Relaxed structures from a DFT study of SiMe3(NHSiMe3) adsorbed on α-cristobalite SiO2(101) with 2.4 OSiMe3 and 2.4 OH per nm²

They can include metastable forms and reference structures, such as a clean host or a free molecule. Learned potentials proposed many of the starting structures, and made any amorphous part.

A slab (C18H67NO64Si38), relaxed in r2SCAN+rVV10 with the first 40 atoms held:
188
Lattice="12.8567 0 0 -2.0524 12.6918 0 0 0 36" pbc="T T F"
H 7.08 2.814 5
H 3.353 5.987 5
H -0.375 9.16 5
H 8.755 12.333 5
H 1.73 0.184 5.474
H 10.859 3.357 5.474
H 7.132 6.53 5.474
H 3.405 9.703 5.474
O 5.86 1.102 6.332
O 2.133 4.275 6.332
O 11.262 7.448 6.332
O 7.535 10.621 6.332
Si 6.589 2.542 6.355
Si 2.862 5.715 6.355
Si -0.866 8.888 6.355
Si 8.264 12.061 6.355
Si 2.254 0.294 6.843
O 9.267 0.518 6.773
Si 11.383 3.467 6.843
O 5.539 3.691 6.773
Si 7.656 6.64 6.843
O 1.812 6.864 6.773
Si 3.929 9.813 6.843
O 10.941 10.037 6.773
O 0 2.816 6.898
O 9.129 5.989 6.898
O 5.402 9.162 6.898
O 1.675 12.335 6.898
Si 5.232 0.017 7.345
O 2.383 1.84 7.29
Si 1.505 3.19 7.345
O 11.512 5.013 7.29
Si 10.634 6.363 7.345
O 7.785 8.186 7.29
Si 6.907 9.536 7.345
O 4.058 11.358 7.29
O 7.806 2.577 7.414
O 4.078 5.75 7.414
O 0.351 8.923 7.414
O 9.48 12.096 7.414
Si 9.104 1.723 7.833
Si 5.377 4.892 7.846
Si 1.649 8.068 7.84
O 10.411 2.671 7.866
O 6.682 5.845 7.865
O 2.957 9.015 7.865
Si 10.778 11.235 7.855
O -0.774 12.189 7.865
O 5.269 0.631 8.837
O 10.676 7.001 8.829
O 6.931 10.151 8.847
O 1.534 3.795 8.851
O 8.884 1.121 9.307
O 5.184 4.296 9.332
O 1.432 7.481 9.324
O 10.586 10.64 9.345
O 9.604 5.064 10.204
Si 4.829 0.189 10.325
O 0.495 1.88 10.303
Si 10.244 6.547 10.316
O 5.857 8.228 10.251
Si 6.497 9.71 10.34
O 2.11 11.409 10.255
Si 1.127 3.366 10.356
O 11.1 0.573 10.652
Si 9.603 1.159 10.747
O 7.375 3.765 10.739
O 3.624 6.922 10.687
Si 5.865 4.327 10.797
Si 2.13 7.52 10.777
O -0.117 10.087 10.793
Si -1.625 10.663 10.831
O 3.727 1.222 10.89
O 9.132 7.56 10.901
O 5.391 10.722 10.948
O 0.019 4.379 10.956
O 6.111 0.242 11.302
Si 12.554 0.878 11.297
O 9.691 2.669 11.326
O 2.408 3.43 11.338
Si 8.879 4.064 11.254
O 11.522 6.588 11.295
Si 5.098 7.226 11.273
O 7.76 9.749 11.34
Si 1.382 10.415 11.312
O 5.919 5.839 11.384
O 2.21 9.025 11.37
O -1.553 12.174 11.412
O 8.728 0.238 11.727
O 4.998 3.391 11.777
O 1.263 6.596 11.766
O 10.336 9.744 11.809
Si 5.311 12.071 11.844
Si 3.64 2.516 11.855
Si -0.092 5.721 11.857
Si 8.991 8.849 11.877
O 12.451 1.483 12.798
O 8.933 4.679 12.753
O 5.055 7.839 12.776
O 1.417 11.032 12.812
H 12.092 2.368 12.913
H 8.447 5.492 12.924
H 4.647 8.701 12.902
H 1.001 11.885 12.971
O 3.413 2.013 13.365
O -0.311 5.342 13.403
O 8.719 8.343 13.372
O 5.128 11.724 13.402
H 7.659 2.163 13.53
H -0.076 8.41 13.499
H 5.984 1.792 13.938
H 11.085 8.103 13.878
H 3.778 5.043 14.027
H 9.89 0.479 14.189
H 6.733 6.072 14.178
C 7.01 1.746 14.304
C -0.758 8.035 14.269
H 6.381 9.892 14.27
H 0.926 3.601 14.416
H 5.205 4.147 14.549
Si 7.529 0.003 14.72
H 2.163 6.815 14.672
Si 3.217 2.752 14.848
C 4.16 4.358 14.788
Si -0.257 6.315 14.763
Si 8.004 8.09 14.846
C 9.365 0.034 15.037
H 0.911 1.952 15.03
H 8.242 5.585 14.993
C 7.439 6.322 14.977
C 1.392 2.927 15.136
H -0.675 8.716 15.118
C 6.537 9.204 15.1
H 7.094 2.402 15.175
H 5.623 8.62 15.22
H 7.75 11.743 15.222
C 1.473 6.442 15.433
H -1.377 10.921 15.36
H 0.34 11.27 15.536
H 10.451 5.427 15.614
H 4.136 4.883 15.745
H 1.862 5.5 15.813
H -0.862 12.533 15.838
H 9.569 0.658 15.912
H 6.886 6.215 15.916
H 3.458 11.893 15.875
C 11.475 5.483 15.989
H 6.678 9.8 16.004
C -0.648 11.469 15.962
H 3.524 0.647 16.114
H 5.006 1.608 16.145
H 1.179 3.299 16.142
H 10.116 7.811 16.148
H 9.599 9.503 16.104
C 4.512 11.985 16.143
C 3.919 1.662 16.177
H 11.818 4.458 16.157
C 9.25 8.469 16.176
H 1.474 7.161 16.258
H 4.875 10.992 16.411
H 11.794 0.895 16.645
H 11.462 5.992 16.956
H 4.581 12.617 17.032
H 3.635 2.06 17.156
H 8.765 8.35 17.151
H -0.791 8.509 17.485
H 0.869 9.102 17.565
H 7.497 11.494 17.638
C 11.909 1.153 17.7
H 0.074 1.516 17.84
Si -0.733 10.982 17.771
H 11.239 1.99 17.917
C -0.132 9.224 17.985
H 10.046 10.155 18.426
N 10.504 11.056 18.379
H 1.392 12.099 18.403
H 2.082 0.477 18.703
C 7.718 11.824 18.655
C 0.361 12.129 18.764
Si 9.494 12.39 18.82
H 7.017 12.624 18.906
H -0.087 8.953 19.043
H 7.513 10.989 19.331
H 0.363 11.841 19.818
C 11.846 0.236 20.588
H 0.027 0.546 20.733
H 11.206 1.078 20.866
H 9.593 12.111 21.286

A slab (C18H67NO64Si38), relaxed in r2SCAN+rVV10 with the first 40 atoms held:
188
Lattice="12.8567 0 0 -2.0524 12.6918 0 0 0 36" pbc="T T F"
H 7.08 2.814 5
H 3.353 5.987 5
H -0.375 9.16 5
H 8.755 12.333 5
H 1.73 0.184 5.474
H 10.859 3.357 5.474
H 7.132 6.53 5.474
H 3.405 9.703 5.474
O 5.86 1.102 6.332
O 2.133 4.275 6.332
O 11.262 7.448 6.332
O 7.535 10.621 6.332
Si 6.589 2.542 6.355
Si 2.862 5.715 6.355
Si -0.866 8.888 6.355
Si 8.264 12.061 6.355
Si 2.254 0.294 6.843
O 9.267 0.518 6.773
Si 11.383 3.467 6.843
O 5.539 3.691 6.773
Si 7.656 6.64 6.843
O 1.812 6.864 6.773
Si 3.929 9.813 6.843
O 10.941 10.037 6.773
O 0 2.816 6.898
O 9.129 5.989 6.898
O 5.402 9.162 6.898
O 1.675 12.335 6.898
Si 5.232 0.017 7.345
O 2.383 1.84 7.29
Si 1.505 3.19 7.345
O 11.512 5.013 7.29
Si 10.634 6.363 7.345
O 7.785 8.186 7.29
Si 6.907 9.536 7.345
O 4.058 11.358 7.29
O 7.806 2.577 7.414
O 4.078 5.75 7.414
O 0.351 8.923 7.414
O 9.48 12.096 7.414
Si 9.104 1.723 7.831
Si 5.377 4.891 7.848
Si 1.648 8.068 7.84
O 10.411 2.671 7.866
O 6.681 5.846 7.866
O 2.957 9.015 7.866
Si 10.777 11.234 7.856
O -0.774 12.19 7.865
O 5.282 0.628 8.837
O 10.686 7.002 8.827
O 6.923 10.154 8.848
O 1.531 3.797 8.85
O 8.875 1.123 9.303
O 5.189 4.296 9.337
O 1.422 7.488 9.326
O 10.584 10.64 9.347
O 9.579 5.078 10.191
Si 4.824 0.204 10.324
O 0.479 1.893 10.309
Si 10.229 6.556 10.308
O 5.825 8.252 10.259
Si 6.481 9.727 10.344
O 2.09 11.43 10.262
Si 1.113 3.379 10.355
O 11.089 0.574 10.643
Si 9.597 1.172 10.739
O 3.602 6.926 10.695
O 7.364 3.774 10.776
Si 5.855 4.342 10.81
Si 2.111 7.534 10.783
O -0.128 10.093 10.81
Si -1.637 10.667 10.838
O 3.726 1.26 10.852
O 0.006 4.401 10.943
O 9.114 7.581 10.863
O 5.385 10.751 10.953
O 6.089 0.254 11.323
Si 12.538 0.884 11.294
O 9.698 2.686 11.306
O 2.388 3.448 11.343
Si 8.879 4.076 11.255
O 11.491 6.593 11.31
Si 5.075 7.241 11.277
O 7.743 9.758 11.346
Si 1.371 10.43 11.32
O 5.907 5.861 11.377
O 2.202 9.041 11.372
O -1.568 12.181 11.412
O 8.714 0.271 11.729
Si 3.625 2.532 11.845
O 4.974 3.422 11.797
O 1.234 6.623 11.774
O 10.319 9.747 11.813
Si -0.112 5.733 11.858
Si 8.975 8.848 11.865
Si 5.304 12.096 11.855
O 12.42 1.486 12.795
O 8.972 4.689 12.753
O 5.027 7.845 12.783
O 1.41 11.05 12.819
H 12.071 2.376 12.906
H 8.484 5.495 12.945
H 4.596 8.695 12.918
H 1.061 11.937 12.958
O 3.389 1.978 13.334
O 8.704 8.301 13.346
O -0.319 5.334 13.4
O 5.149 11.761 13.419
H 7.64 2.228 13.558
H -0.092 8.421 13.634
H 11.057 8.082 13.928
H 5.997 1.779 14.012
H 6.621 6.048 13.977
H 9.964 0.583 14.128
H 6.358 9.861 14.173
C 7.036 1.77 14.346
H 3.787 4.924 14.279
H 0.925 3.53 14.372
C -0.801 8 14.354
Si 7.618 0.039 14.72
H 2.119 6.773 14.742
H 5.187 3.974 14.775
Si -0.298 6.263 14.79
C 7.254 6.284 14.836
Si 7.924 8.022 14.784
Si 3.155 2.59 14.867
H 8.02 5.514 14.945
C 9.469 0.07 14.955
H 0.8 1.895 15.023
C 4.135 4.17 14.991
C 6.548 9.243 15.049
H 7.85 11.764 15.035
C 1.335 2.842 15.113
H 7.118 2.412 15.227
H -0.759 8.632 15.245
H 5.615 8.737 15.306
H 10.371 12.136 15.412
H 10.417 5.28 15.539
C 1.421 6.388 15.491
H 3.526 0.308 15.748
H 6.608 6.211 15.716
H -0.76 12.288 15.754
H 9.713 0.614 15.874
H 1.812 5.445 15.868
H 6.809 9.906 15.875
H -1.546 10.719 15.874
H 4.073 4.608 15.99
C 11.42 5.372 15.961
H 3.652 11.811 15.95
C 3.775 1.32 16.077
H 1.131 3.252 16.105
H 11.798 4.36 16.129
H 9.979 7.545 16.113
H 9.563 9.264 16.131
C -1.68 11.787 16.065
H 4.856 1.37 16.202
C 9.153 8.252 16.156
C 4.692 12.024 16.2
H 1.407 7.103 16.319
H 0.987 10.346 16.384
H 5.144 11.094 16.539
H 11.345 5.868 16.932
H 6.752 0.035 17.037
H 3.316 1.462 17.059
H 8.649 8.124 17.118
H 2.141 9.418 17.343
C 1.478 10.288 17.36
H 11.903 1.728 17.482
H 2.103 11.177 17.468
H -1.395 8.71 17.633
H 8.375 11.582 17.663
H 0.749 1.825 17.934
Si 10.798 12.152 17.86
C -0.188 1.301 18.136
H 9.291 10.235 18.344
C 9.189 11.322 18.345
H -0.161 7.766 18.464
C -0.792 8.656 18.542
Si 0.255 10.191 18.77
N -0.744 11.605 18.848
H 12.377 1.516 19.167
H 11.38 8.511 19.381
H 8.892 11.623 19.352
H -0.561 12.187 19.654
H 1.86 9.226 20.398
C 1.194 10.092 20.383
H 1.812 10.98 20.536
H 0.516 10.003 21.236

A slab (C18H67NO64Si38), relaxed in r2SCAN+rVV10 with the first 40 atoms held:
188
Lattice="12.8567 0 0 -2.0524 12.6918 0 0 0 36" pbc="T T F"
H 7.08 2.814 5
H 3.353 5.987 5
H -0.375 9.16 5
H 8.755 12.333 5
H 1.73 0.184 5.474
H 10.859 3.357 5.474
H 7.132 6.53 5.474
H 3.405 9.703 5.474
O 5.86 1.102 6.332
O 2.133 4.275 6.332
O 11.262 7.448 6.332
O 7.535 10.621 6.332
Si 6.589 2.542 6.355
Si 2.862 5.715 6.355
Si -0.866 8.888 6.355
Si 8.264 12.061 6.355
Si 2.254 0.294 6.843
O 9.267 0.518 6.773
Si 11.383 3.467 6.843
O 5.539 3.691 6.773
Si 7.656 6.64 6.843
O 1.812 6.864 6.773
Si 3.929 9.813 6.843
O 10.941 10.037 6.773
O 0 2.816 6.898
O 9.129 5.989 6.898
O 5.402 9.162 6.898
O 1.675 12.335 6.898
Si 5.232 0.017 7.345
O 2.383 1.84 7.29
Si 1.505 3.19 7.345
O 11.512 5.013 7.29
Si 10.634 6.363 7.345
O 7.785 8.186 7.29
Si 6.907 9.536 7.345
O 4.058 11.358 7.29
O 7.806 2.577 7.414
O 4.078 5.75 7.414
O 0.351 8.923 7.414
O 9.48 12.096 7.414
Si 9.105 1.726 7.829
Si 5.377 4.892 7.847
Si 1.646 8.068 7.842
O 10.412 2.672 7.865
O 6.681 5.846 7.865
O 2.957 9.013 7.867
Si 10.778 11.234 7.855
O -0.773 12.188 7.865
O 5.282 0.615 8.842
O 1.559 3.801 8.845
O 10.681 6.999 8.828
O 6.908 10.137 8.86
O 8.882 1.131 9.302
O 5.185 4.301 9.336
O 1.402 7.497 9.329
O 10.582 10.641 9.345
O 0.488 1.87 10.244
O 9.564 5.077 10.193
Si 4.827 0.181 10.326
Si 1.116 3.356 10.334
Si 10.223 6.551 10.308
O 5.823 8.239 10.288
O 2.112 11.397 10.28
Si 6.48 9.715 10.365
O 11.094 0.59 10.655
Si 9.6 1.18 10.74
O 3.58 6.923 10.677
O 3.714 1.225 10.847
O 7.349 3.784 10.79
Si 5.836 4.34 10.815
Si 2.084 7.514 10.789
O -0.126 10.092 10.8
Si -1.633 10.67 10.833
O -0.008 4.373 10.892
O 9.12 7.583 10.869
O 5.385 10.73 10.996
O 6.087 0.24 11.328
Si 12.558 0.893 11.272
O 9.681 2.691 11.319
Si 8.865 4.084 11.267
O 11.49 6.573 11.303
Si 5.041 7.236 11.289
Si 1.366 10.415 11.335
O 2.366 3.405 11.358
O 5.87 5.853 11.401
O 2.168 9.01 11.417
O 7.749 9.746 11.36
O -1.562 12.184 11.405
O 8.717 0.259 11.704
Si 3.616 2.496 11.842
O 4.955 3.399 11.778
Si -0.127 5.684 11.834
O 1.222 6.575 11.769
O 10.331 9.752 11.814
Si 8.991 8.848 11.875
Si 5.308 12.094 11.87
O 12.497 1.534 12.759
O 8.959 4.704 12.762
O 4.945 7.843 12.793
O 1.379 11.05 12.832
H 12.139 2.42 12.87
H 4.384 8.613 12.932
H 1.156 11.982 12.935
H 8.45 5.495 12.962
O 3.414 1.925 13.331
H 7.509 2.318 13.289
O -0.353 5.226 13.355
O 8.762 8.302 13.364
O 5.178 11.846 13.456
H -0.097 8.309 13.713
H 6.551 6.188 13.831
H 9.931 1.28 14.011
H 5.963 1.837 13.971
H 11.054 7.949 13.993
H 3.778 4.902 14.117
C 7.03 1.906 14.179
H 6.124 9.664 14.21
H 8.076 12.236 14.175
H 0.937 3.405 14.426
C -0.804 7.858 14.418
Si 7.766 0.25 14.612
C 9.626 0.414 14.601
H 2.122 6.46 14.591
H 5.203 4.017 14.654
Si -0.301 6.104 14.777
C 7.096 6.391 14.754
Si 7.943 8.052 14.787
Si 3.227 2.582 14.855
C 4.149 4.2 14.869
H 0.928 1.749 15.017
H 7.181 2.628 14.987
H 7.79 5.571 14.954
H 10.635 10.54 14.995
H 10.817 12.291 15.031
C 1.398 2.726 15.144
H 2.334 8.858 15.135
C 6.764 9.45 15.063
H -0.766 8.456 15.333
H 3.277 10.33 15.321
H 7.327 10.356 15.297
C 1.449 6.153 15.396
H 10.42 5.114 15.53
H 0.449 10.72 15.488
H 10.008 0.557 15.615
H 6.35 6.373 15.554
C 10.579 11.418 15.645
H 4.085 4.697 15.839
H 1.793 5.194 15.774
C 11.431 5.183 15.938
H 6.12 9.23 15.918
C 2.885 9.463 15.858
H 3.591 0.403 16.001
H 5.054 1.405 16.034
H 9.542 11.53 15.966
C 3.967 1.425 16.102
H 11.802 4.163 16.066
H 9.882 7.26 16.143
H 1.173 3.083 16.151
H 1.549 6.882 16.198
C 9.135 8.049 16.21
H 3.733 8.87 16.208
H 9.652 9.002 16.299
H 4.053 12.154 16.27
C 5.123 12.355 16.272
N 0.386 10.715 16.5
H 5.632 11.446 16.591
H 11.377 5.645 16.926
H 7.365 0.435 17.023
H 3.708 1.761 17.111
H 8.572 7.892 17.135
Si -1.131 11.278 17.115
H 1.361 1.036 17.285
Si 1.746 9.959 17.259
H 0.488 7.842 17.766
C 1.057 0.246 17.97
H 11.09 9.058 18.114
H 2.781 12.095 18.066
C 1.236 8.457 18.268
H 0.096 0.533 18.407
C 11.079 10.103 18.425
H 2.101 7.823 18.486
C 2.549 11.119 18.491
H 10.051 10.363 18.693
H 1.79 0.208 18.781
H 3.474 10.697 18.894
H 0.812 8.763 19.227
H -1.18 10.185 19.337
H 1.873 11.279 19.337

A slab (C18H67NO64Si38), relaxed in r2SCAN+rVV10 with the first 40 atoms held:
188
Lattice="12.8567 0 0 -2.0524 12.6918 0 0 0 36" pbc="T T F"
H 7.08 2.814 5
H 3.353 5.987 5
H -0.375 9.16 5
H 8.755 12.333 5
H 1.73 0.184 5.474
H 10.859 3.357 5.474
H 7.132 6.53 5.474
H 3.405 9.703 5.474
O 5.86 1.102 6.332
O 2.133 4.275 6.332
O 11.262 7.448 6.332
O 7.535 10.621 6.332
Si 6.589 2.542 6.355
Si 2.862 5.715 6.355
Si -0.866 8.888 6.355
Si 8.264 12.061 6.355
Si 2.254 0.294 6.843
O 9.267 0.518 6.773
Si 11.383 3.467 6.843
O 5.539 3.691 6.773
Si 7.656 6.64 6.843
O 1.812 6.864 6.773
Si 3.929 9.813 6.843
O 10.941 10.037 6.773
O 0 2.816 6.898
O 9.129 5.989 6.898
O 5.402 9.162 6.898
O 1.675 12.335 6.898
Si 5.232 0.017 7.345
O 2.383 1.84 7.29
Si 1.505 3.19 7.345
O 11.512 5.013 7.29
Si 10.634 6.363 7.345
O 7.785 8.186 7.29
Si 6.907 9.536 7.345
O 4.058 11.358 7.29
O 7.806 2.577 7.414
O 4.078 5.75 7.414
O 0.351 8.923 7.414
O 9.48 12.096 7.414
Si 9.104 1.722 7.834
Si 5.377 4.891 7.848
Si 1.649 8.069 7.839
O 10.411 2.671 7.866
O 6.681 5.845 7.866
O 2.957 9.016 7.865
Si 10.778 11.235 7.855
O -0.774 12.19 7.865
O 5.277 0.634 8.836
O 10.679 7.002 8.827
O 6.931 10.151 8.847
O 1.526 3.798 8.851
O 8.878 1.123 9.308
O 5.187 4.296 9.336
O 1.429 7.486 9.323
O 10.586 10.643 9.348
O 9.601 5.071 10.209
O 2.105 11.418 10.246
Si 4.83 0.195 10.322
O 0.486 1.888 10.306
Si 10.242 6.553 10.312
O 5.861 8.235 10.263
Si 6.499 9.717 10.343
Si 1.12 3.373 10.357
O 11.092 0.573 10.648
Si 9.597 1.163 10.748
O 3.626 6.934 10.679
O 7.373 3.77 10.754
Si 5.862 4.331 10.805
Si 2.132 7.531 10.773
O -0.119 10.098 10.798
Si -1.628 10.669 10.835
O 3.729 1.234 10.878
O 9.129 7.572 10.883
O 5.392 10.732 10.945
O 0.015 4.386 10.968
O 6.103 0.243 11.311
Si 12.543 0.883 11.295
O 9.693 2.674 11.322
O 2.405 3.438 11.333
Si 8.88 4.069 11.26
O 11.522 6.6 11.29
Si 5.096 7.232 11.278
O 7.761 9.758 11.345
Si 1.382 10.427 11.309
O 5.914 5.843 11.387
O 2.208 9.036 11.369
O -1.563 12.181 11.417
O 8.72 0.25 11.734
O 4.992 3.399 11.789
O 1.269 6.605 11.76
O 10.334 9.746 11.812
Si 3.634 2.522 11.851
Si -0.09 5.738 11.854
Si 8.989 8.849 11.872
Si 5.308 12.075 11.85
O 12.428 1.497 12.794
O 8.948 4.677 12.761
O 5.042 7.833 12.785
O 1.424 11.054 12.804
H 12.081 2.39 12.886
H 8.469 5.49 12.945
H 4.643 8.699 12.917
H 1.062 11.935 12.943
O 3.39 2 13.351
O -0.303 5.388 13.408
O 8.719 8.317 13.357
O 5.131 11.719 13.407
H 0.004 8.486 13.486
H 7.687 2.167 13.599
H 11.156 8.191 13.837
H 6.018 1.762 14
H 3.837 4.96 14.202
H 6.746 6.04 14.222
C -0.694 8.116 14.243
H 9.932 0.554 14.254
H 6.367 9.832 14.257
C 7.047 1.721 14.364
H 0.941 3.64 14.452
H 2.214 6.79 14.645
H 5.223 4.006 14.728
Si -0.223 6.389 14.746
Si 5.525 12.663 14.733
Si 8.03 8.069 14.845
Si 3.18 2.654 14.87
C 4.175 4.227 14.938
H 0.834 1.958 14.958
H 8.268 5.555 15.012
C 7.47 6.299 15.001
H 7.788 11.635 14.964
C 7.368 12.641 15.008
C 1.357 2.899 15.136
H -0.626 8.797 15.095
C 6.553 9.17 15.103
H 7.122 2.355 15.252
H 5.65 8.579 15.265
C 1.51 6.47 15.418
H 10.42 11.895 15.498
H 10.469 5.537 15.563
H 1.858 5.522 15.825
H 3.446 0.418 15.909
H 4.123 4.701 15.922
H 3.54 11.818 15.927
H 9.666 0.365 15.991
C 11.485 5.58 15.96
H 6.938 6.206 15.954
H 9.622 9.519 16.045
H 6.712 9.794 15.984
H -0.934 12.663 16.007
C 3.807 1.428 16.118
H 4.895 1.394 16.147
H 11.818 4.55 16.117
H 10.172 7.844 16.107
C 9.292 8.482 16.144
H 1.15 3.216 16.162
H 1.546 7.213 16.22
C 4.593 11.948 16.177
C -1.716 11.967 16.317
H -1.25 10.986 16.44
H 4.987 10.975 16.468
H 11.657 1.628 16.611
H 9.598 3.466 16.602
H 11.454 6.072 16.933
H 4.652 12.608 17.046
H 3.456 1.701 17.117
H 8.838 8.376 17.133
H 8.492 2.402 17.467
N 11.551 1.318 17.569
C 9.278 3.15 17.597
H 8.346 11.049 17.834
Si 10.339 12.532 17.909
H 8.836 4.018 18.092
H -0.503 4.275 18.442
C 9.164 11.218 18.539
Si 10.691 2.421 18.588
H 9.687 10.268 18.678
H 1.58 0.854 18.883
C 0.849 0.112 19.214
C 11.82 3.764 19.245
H -0.666 11.879 19.438
H 8.726 11.497 19.498
H 9.279 0.733 19.751
H 11.271 4.518 19.814
H -0.286 3.327 19.909
C 9.99 1.502 20.058
H 0.415 0.471 20.151
H 10.767 1.024 20.66
H 9.463 2.203 20.711
